Relaxed structures from a DFT study of Rh on Si's site at the Lomer edge dislocation in Si (Fd-3m)

They can include metastable forms and reference structures, such as a clean host or a free molecule. Learned potentials proposed many of the starting structures, and made any amorphous part.

The defect in the dipole's cell (RhSi559, net moment 1 μB), relaxed in r2SCAN:
560
Lattice="19.118 -19.3038 -1.9265 19.1181 19.3038 1.9234 0 0 15.3992" pbc="T T T"
Si 19.196 -17.249 -0.002
Si 21.213 -15.866 -0.002
Si 17.388 -15.841 -0.002
Si 15.894 -11.678 0
Si 19.626 -11.74 -0.003
Si 23.468 -11.732 -0.003
Si 12.121 -11.56 -0.006
Si 25.448 -10.367 -0.003
Si 10.194 -10.292 -0.002
Si 14.047 -10.297 -0.004
Si 17.783 -10.317 -0.001
Si 21.55 -10.345 -0.003
Si 8.273 -6.474 -0.002
Si 12.114 -6.473 -0.003
Si 15.824 -6.311 -0.004
Si 19.53 -6.193 -0.002
Si 23.397 -6.163 -0.003
Si 27.351 -6.03 -0.003
Si 31.273 -6.03 -0.003
Si 10.193 -5.238 -0.002
Si 6.49 -5.024 -0.002
Si 13.897 -5.023 -0.002
Si 17.576 -4.816 -0.003
Si 21.394 -4.804 -0.003
Si 25.289 -4.734 -0.004
Si 33.335 -4.734 -0.004
Si 29.312 -4.564 -0.004
Si 9.002 -1.243 -0.001
Si 11.384 -1.243 -0.001
Si 5.408 -0.765 -0.001
Si 14.978 -0.763 -0.002
Si 1.535 -0.707 -0.001
Si 18.852 -0.707 -0.003
Si 22.726 -0.663 -0.004
Si 35.897 -0.661 -0.005
Si 26.669 -0.521 -0.008
Si 31.954 -0.519 -0.009
Si 18.848 -18.593 1.924
Si 17.579 -14.485 1.923
Si 21.394 -14.495 1.923
Si 19.531 -13.106 1.923
Si 23.395 -13.134 1.922
Si 15.827 -12.991 1.924
Si 10.194 -9.012 1.924
Si 14.048 -9.009 1.92
Si 17.783 -8.981 1.923
Si 21.551 -8.953 1.922
Si 25.449 -8.932 1.922
Si 29.312 -8.924 1.922
Si 8.262 -7.747 1.924
Si 12.125 -7.746 1.923
Si 15.892 -7.622 1.921
Si 19.627 -7.56 1.923
Si 23.469 -7.567 1.921
Si 27.376 -7.48 1.921
Si 10.193 -3.993 1.923
Si 6.582 -3.722 1.923
Si 13.805 -3.721 1.923
Si 17.388 -3.459 1.922
Si 21.217 -3.433 1.921
Si 25.166 -3.333 1.918
Si 33.458 -3.333 1.919
Si 29.312 -3.102 1.921
Si 8.505 -2.477 1.923
Si 11.882 -2.478 1.924
Si 4.985 -2.099 1.924
Si 15.401 -2.097 1.922
Si 19.198 -2.052 1.922
Si 23.058 -2.016 1.921
Si 35.566 -2.016 1.92
Si 27.061 -1.881 1.917
Si 31.563 -1.881 1.917
Si 7.937 1.896 1.924
Si 12.449 1.896 1.924
Si 3.936 2.022 1.924
Si 16.451 2.022 1.923
Si 20.309 2.055 1.923
Si 24.105 2.098 1.925
Si 34.519 2.101 1.923
Si 27.616 2.468 1.929
Si 31.009 2.47 1.931
Si 10.193 3.111 1.924
Si 6.042 3.343 1.924
Si 14.344 3.343 1.924
Si 18.292 3.438 1.923
Si 22.118 3.461 1.924
Si 25.7 3.722 1.924
Si 32.924 3.725 1.924
Si 8.257 7.485 1.924
Si 12.131 7.485 1.924
Si 16.038 7.571 1.923
Si 19.881 7.563 1.923
Si 23.612 7.625 1.924
Si 27.387 7.742 1.917
Si 10.194 8.929 1.923
Si 14.057 8.936 1.923
Si 17.956 8.957 1.923
Si 21.724 8.987 1.923
Si 25.46 9.005 1.92
Si 23.682 12.992 1.92
Si 16.109 13.141 1.923
Si 19.975 13.11 1.923
Si 18.111 14.5 1.923
Si 21.928 14.486 1.922
Si 29.311 3.967 2.031
Si 19.198 -17.249 3.848
Si 21.215 -15.866 3.848
Si 17.39 -15.841 3.848
Si 15.895 -11.678 3.849
Si 19.629 -11.738 3.848
Si 23.469 -11.731 3.847
Si 12.132 -11.548 3.849
Si 25.449 -10.367 3.847
Si 10.194 -10.292 3.849
Si 14.054 -10.287 3.849
Si 17.784 -10.317 3.848
Si 21.552 -10.343 3.848
Si 8.273 -6.472 3.849
Si 12.114 -6.471 3.848
Si 15.824 -6.311 3.848
Si 19.531 -6.192 3.847
Si 23.397 -6.163 3.845
Si 27.351 -6.032 3.846
Si 31.274 -6.032 3.846
Si 10.193 -5.238 3.849
Si 6.49 -5.023 3.849
Si 13.897 -5.022 3.848
Si 17.577 -4.816 3.847
Si 21.395 -4.804 3.846
Si 25.289 -4.735 3.843
Si 33.335 -4.736 3.844
Si 29.312 -4.568 3.844
Si 9.002 -1.245 3.849
Si 11.384 -1.245 3.849
Si 5.41 -0.766 3.849
Si 14.976 -0.765 3.848
Si 1.539 -0.71 3.849
Si 18.848 -0.71 3.848
Si 22.721 -0.667 3.848
Si 35.903 -0.666 3.847
Si 7.545 0.545 3.849
Si 12.841 0.545 3.849
Si 3.603 0.668 3.849
Si 16.784 0.669 3.848
Si 20.657 0.711 3.848
Si 24.529 0.765 3.849
Si 34.096 0.767 3.848
Si 10.193 4.573 3.849
Si 6.169 4.742 3.849
Si 14.218 4.741 3.849
Si 18.112 4.809 3.848
Si 21.928 4.817 3.848
Si 25.606 5.023 3.848
Si 33.019 5.025 3.848
Si 8.231 6.037 3.849
Si 12.156 6.037 3.849
Si 16.11 6.169 3.849
Si 19.976 6.197 3.849
Si 23.679 6.312 3.848
Si 27.385 6.476 3.849
Si 31.239 6.478 3.848
Si 17.955 10.349 3.848
Si 21.723 10.322 3.848
Si 25.458 10.293 3.844
Si 14.057 10.372 3.848
Si 16.037 11.736 3.848
Si 19.878 11.743 3.848
Si 23.614 11.681 3.845
Si 12.13 11.824 3.848
Si 22.116 15.843 3.847
Si 18.288 15.871 3.847
Si 20.307 17.252 3.847
Si 26.661 -0.55 3.851
Si 31.963 -0.549 3.85
Si 28.119 1.235 3.851
Si 30.505 1.236 3.851
Si 29.313 5.259 3.898
Si 18.848 -18.592 5.773
Si 17.579 -14.485 5.773
Si 21.394 -14.495 5.773
Si 19.531 -13.106 5.773
Si 23.395 -13.134 5.772
Si 15.827 -12.991 5.773
Si 10.194 -9.012 5.774
Si 14.048 -9.008 5.776
Si 17.784 -8.981 5.773
Si 21.552 -8.952 5.773
Si 25.449 -8.931 5.772
Si 29.312 -8.923 5.772
Si 8.262 -7.747 5.774
Si 12.125 -7.745 5.774
Si 15.893 -7.621 5.775
Si 19.628 -7.558 5.773
Si 23.471 -7.564 5.772
Si 27.376 -7.479 5.772
Si 10.193 -3.993 5.774
Si 6.583 -3.722 5.774
Si 13.804 -3.722 5.774
Si 17.387 -3.46 5.773
Si 21.214 -3.435 5.773
Si 25.16 -3.344 5.772
Si 33.464 -3.344 5.772
Si 29.313 -3.112 5.772
Si 8.505 -2.478 5.774
Si 11.882 -2.478 5.774
Si 4.986 -2.099 5.775
Si 15.4 -2.098 5.773
Si 19.196 -2.054 5.773
Si 23.055 -2.02 5.773
Si 35.569 -2.019 5.772
Si 27.056 -1.901 5.772
Si 31.569 -1.901 5.772
Si 7.938 1.896 5.774
Si 12.448 1.896 5.774
Si 3.937 2.022 5.774
Si 16.45 2.022 5.773
Si 20.308 2.055 5.773
Si 24.104 2.099 5.773
Si 34.521 2.1 5.772
Si 27.619 2.474 5.772
Si 31.005 2.473 5.773
Si 10.193 3.111 5.774
Si 6.043 3.344 5.774
Si 14.343 3.343 5.774
Si 18.291 3.438 5.773
Si 22.117 3.461 5.773
Si 25.7 3.722 5.772
Si 32.924 3.723 5.772
Si 29.313 3.981 5.774
Si 8.257 7.485 5.774
Si 12.13 7.485 5.774
Si 16.037 7.572 5.774
Si 19.878 7.565 5.773
Si 23.611 7.625 5.773
Si 27.375 7.755 5.772
Si 10.194 8.929 5.774
Si 14.057 8.937 5.774
Si 17.954 8.959 5.774
Si 21.722 8.986 5.773
Si 25.452 9.015 5.773
Si 23.682 12.992 5.772
Si 16.109 13.14 5.772
Si 19.974 13.111 5.773
Si 18.111 14.5 5.772
Si 21.928 14.487 5.772
Si 29.313 5.259 7.65
Si 19.196 -17.249 7.698
Si 21.213 -15.866 7.698
Si 17.388 -15.841 7.697
Si 15.894 -11.677 7.697
Si 19.626 -11.739 7.698
Si 23.468 -11.732 7.698
Si 12.121 -11.56 7.703
Si 25.448 -10.367 7.698
Si 10.194 -10.292 7.699
Si 14.047 -10.296 7.7
Si 17.783 -10.316 7.697
Si 21.55 -10.344 7.697
Si 8.273 -6.473 7.7
Si 12.114 -6.473 7.7
Si 15.824 -6.311 7.701
Si 19.53 -6.192 7.699
Si 23.397 -6.163 7.7
Si 27.351 -6.031 7.699
Si 31.274 -6.032 7.699
Si 10.193 -5.238 7.7
Si 6.49 -5.024 7.7
Si 13.897 -5.023 7.699
Si 17.576 -4.816 7.699
Si 21.395 -4.804 7.699
Si 25.29 -4.735 7.701
Si 33.335 -4.735 7.701
Si 29.312 -4.568 7.7
Si 9.002 -1.244 7.699
Si 11.384 -1.244 7.699
Si 5.41 -0.765 7.7
Si 14.976 -0.764 7.698
Si 1.539 -0.709 7.699
Si 18.848 -0.709 7.698
Si 22.721 -0.667 7.697
Si 35.903 -0.666 7.696
Si 26.661 -0.55 7.694
Si 31.964 -0.549 7.694
Si 7.545 0.545 7.699
Si 12.841 0.545 7.699
Si 3.603 0.668 7.699
Si 16.784 0.669 7.698
Si 20.657 0.711 7.697
Si 24.529 0.766 7.697
Si 34.095 0.767 7.696
Si 28.119 1.235 7.693
Si 30.505 1.236 7.694
Si 10.193 4.573 7.699
Si 6.169 4.742 7.699
Si 14.218 4.741 7.699
Si 18.112 4.809 7.698
Si 21.928 4.817 7.698
Si 25.606 5.023 7.697
Si 33.019 5.025 7.696
Si 8.231 6.037 7.699
Si 12.156 6.037 7.699
Si 16.11 6.169 7.699
Si 19.976 6.197 7.698
Si 23.679 6.312 7.697
Si 27.385 6.476 7.696
Si 31.239 6.478 7.696
Si 21.723 10.323 7.698
Si 25.458 10.294 7.701
Si 14.057 10.373 7.699
Si 17.954 10.35 7.699
Si 16.036 11.739 7.699
Si 19.878 11.744 7.698
Si 23.613 11.681 7.699
Si 12.13 11.825 7.699
Si 22.118 15.842 7.698
Si 18.291 15.869 7.699
Si 20.309 17.25 7.698
Si 29.312 3.967 9.518
Si 18.842 -18.591 9.623
Si 17.574 -14.486 9.623
Si 21.391 -14.496 9.623
Si 19.528 -13.107 9.623
Si 23.393 -13.135 9.623
Si 15.827 -12.99 9.621
Si 10.194 -9.014 9.626
Si 14.045 -9.016 9.628
Si 17.782 -8.982 9.623
Si 21.551 -8.953 9.623
Si 25.449 -8.932 9.623
Si 29.312 -8.924 9.623
Si 8.263 -7.75 9.625
Si 12.125 -7.748 9.624
Si 15.889 -7.627 9.626
Si 19.626 -7.56 9.623
Si 23.469 -7.567 9.623
Si 27.375 -7.48 9.623
Si 10.193 -3.992 9.624
Si 6.582 -3.721 9.624
Si 13.805 -3.721 9.624
Si 17.389 -3.458 9.624
Si 21.217 -3.433 9.624
Si 25.167 -3.333 9.626
Si 33.458 -3.333 9.626
Si 29.312 -3.102 9.624
Si 8.505 -2.477 9.624
Si 11.882 -2.477 9.624
Si 4.985 -2.098 9.625
Si 15.401 -2.097 9.623
Si 19.198 -2.051 9.624
Si 23.058 -2.016 9.624
Si 35.566 -2.016 9.623
Si 27.062 -1.881 9.628
Si 31.563 -1.881 9.628
Si 7.938 1.896 9.624
Si 12.449 1.896 9.624
Si 3.936 2.022 9.624
Si 16.451 2.022 9.623
Si 20.309 2.055 9.623
Si 24.105 2.098 9.621
Si 34.519 2.101 9.62
Si 27.616 2.468 9.614
Si 31.009 2.47 9.614
Si 10.193 3.111 9.624
Si 6.042 3.344 9.624
Si 14.344 3.343 9.624
Si 18.292 3.438 9.624
Si 22.119 3.461 9.623
Si 25.7 3.722 9.621
Si 32.924 3.724 9.62
Si 8.257 7.485 9.624
Si 12.131 7.485 9.624
Si 16.038 7.571 9.624
Si 19.88 7.564 9.624
Si 23.612 7.626 9.621
Si 27.387 7.743 9.627
Si 10.194 8.929 9.624
Si 14.057 8.937 9.624
Si 17.956 8.958 9.624
Si 21.724 8.987 9.622
Si 25.46 9.006 9.625
Si 23.682 12.992 9.625
Si 16.109 13.14 9.626
Si 19.975 13.11 9.624
Si 18.111 14.5 9.625
Si 21.928 14.487 9.625
Si 29.313 5.192 11.409
Si 19.169 -17.243 11.548
Si 21.198 -15.866 11.547
Si 17.35 -15.839 11.547
Si 15.892 -11.681 11.548
Si 19.625 -11.739 11.547
Si 23.467 -11.732 11.547
Si 12.111 -11.581 11.548
Si 25.448 -10.367 11.547
Si 14.036 -10.311 11.548
Si 17.78 -10.318 11.548
Si 21.549 -10.345 11.547
Si 8.273 -6.473 11.549
Si 12.114 -6.472 11.548
Si 15.824 -6.311 11.548
Si 19.53 -6.193 11.547
Si 23.397 -6.163 11.547
Si 27.351 -6.03 11.547
Si 31.273 -6.03 11.548
Si 10.193 -5.238 11.549
Si 6.49 -5.023 11.549
Si 13.897 -5.023 11.548
Si 17.577 -4.816 11.548
Si 21.394 -4.804 11.547
Si 25.289 -4.734 11.548
Si 33.335 -4.734 11.549
Si 29.312 -4.564 11.548
Si 9.002 -1.243 11.548
Si 11.384 -1.243 11.549
Si 5.408 -0.765 11.55
Si 14.978 -0.763 11.548
Si 18.852 -0.707 11.549
Si 22.726 -0.663 11.549
Si 35.897 -0.662 11.548
Si 7.543 0.545 11.549
Si 12.843 0.546 11.548
Si 3.6 0.668 11.549
Si 16.787 0.669 11.548
Si 20.663 0.712 11.548
Si 24.536 0.768 11.547
Si 34.088 0.771 11.546
Si 10.193 4.573 11.549
Si 6.167 4.742 11.549
Si 14.22 4.741 11.549
Si 18.114 4.808 11.549
Si 21.932 4.817 11.548
Si 25.602 5.025 11.544
Si 33.022 5.026 11.543
Si 8.23 6.037 11.549
Si 12.156 6.037 11.549
Si 16.111 6.168 11.549
Si 19.978 6.196 11.549
Si 23.679 6.314 11.544
Si 27.402 6.445 11.549
Si 31.222 6.446 11.548
Si 17.956 10.349 11.549
Si 21.724 10.321 11.548
Si 14.057 10.372 11.549
Si 16.037 11.736 11.55
Si 19.879 11.742 11.549
Si 23.617 11.676 11.549
Si 12.13 11.824 11.55
Si 22.116 15.844 11.549
Si 18.288 15.871 11.549
Si 20.306 17.252 11.549
Si 1.535 -0.707 11.55
Si 26.669 -0.521 11.553
Si 31.954 -0.519 11.553
Si 28.127 1.277 11.559
Si 30.496 1.278 11.559
Si 25.461 10.286 11.552
Si 18.842 -18.591 13.472
Si 17.575 -14.486 13.472
Si 21.391 -14.496 13.471
Si 19.528 -13.108 13.471
Si 23.393 -13.135 13.471
Si 15.827 -12.99 13.475
Si 10.194 -9.014 13.471
Si 14.045 -9.016 13.468
Si 17.782 -8.982 13.472
Si 21.551 -8.953 13.472
Si 25.449 -8.931 13.472
Si 29.312 -8.924 13.472
Si 8.263 -7.749 13.472
Si 12.125 -7.749 13.472
Si 15.889 -7.627 13.471
Si 19.626 -7.56 13.472
Si 23.469 -7.566 13.472
Si 27.376 -7.479 13.472
Si 10.193 -3.992 13.473
Si 6.583 -3.721 13.473
Si 13.804 -3.721 13.473
Si 17.389 -3.459 13.472
Si 21.216 -3.434 13.472
Si 25.166 -3.334 13.472
Si 33.458 -3.333 13.472
Si 29.312 -3.099 13.472
Si 8.505 -2.477 13.473
Si 11.882 -2.477 13.473
Si 4.985 -2.099 13.474
Si 15.401 -2.097 13.472
Si 19.198 -2.052 13.472
Si 23.057 -2.018 13.472
Si 35.566 -2.017 13.471
Si 27.057 -1.881 13.472
Si 31.565 -1.88 13.472
Si 7.935 1.896 13.473
Si 12.453 1.896 13.473
Si 3.926 2.023 13.474
Si 16.463 2.024 13.473
Si 20.338 2.06 13.473
Si 24.166 2.108 13.472
Si 34.458 2.111 13.471
Si 27.774 2.603 13.471
Si 30.848 2.605 13.473
Si 10.193 3.112 13.473
Si 6.037 3.344 13.473
Si 14.35 3.343 13.473
Si 18.308 3.438 13.473
Si 22.157 3.465 13.473
Si 25.77 3.743 13.472
Si 32.853 3.745 13.471
Rh 29.31 4.247 13.475
Si 8.257 7.485 13.474
Si 12.131 7.485 13.474
Si 16.038 7.571 13.474
Si 19.881 7.564 13.473
Si 23.614 7.621 13.472
Si 27.396 7.723 13.472
Si 10.194 8.929 13.474
Si 14.057 8.936 13.474
Si 17.956 8.957 13.474
Si 21.726 8.985 13.473
Si 25.469 8.992 13.472
Si 29.313 9.005 13.472
Si 23.681 12.992 13.472
Si 16.109 13.141 13.474
Si 19.975 13.11 13.473
Si 18.111 14.5 13.474
Si 21.928 14.487 13.473
Si 7.543 0.545 15.398
Si 12.843 0.545 15.398
Si 3.599 0.668 15.399
Si 16.787 0.669 15.398
Si 20.663 0.712 15.397
Si 24.536 0.768 15.398
Si 34.088 0.771 15.397
Si 28.127 1.276 15.383
Si 30.496 1.278 15.385
Si 10.193 4.573 15.398
Si 6.167 4.741 15.398
Si 14.22 4.741 15.398
Si 18.114 4.808 15.397
Si 21.932 4.816 15.397
Si 25.601 5.025 15.4
Si 33.023 5.026 15.4
Si 8.23 6.036 15.398
Si 12.156 6.036 15.398
Si 16.111 6.168 15.398
Si 19.979 6.195 15.397
Si 23.679 6.313 15.4
Si 27.402 6.444 15.393
Si 31.222 6.446 15.394
Si 17.955 10.349 15.398
Si 21.724 10.321 15.397
Si 25.461 10.286 15.393
Si 14.057 10.373 15.398
Si 16.037 11.737 15.398
Si 19.879 11.743 15.398
Si 23.617 11.676 15.395
Si 12.13 11.825 15.398
Si 22.116 15.844 15.397
Si 18.288 15.871 15.398
Si 20.306 17.251 15.397
Si 29.312 5.192 15.54
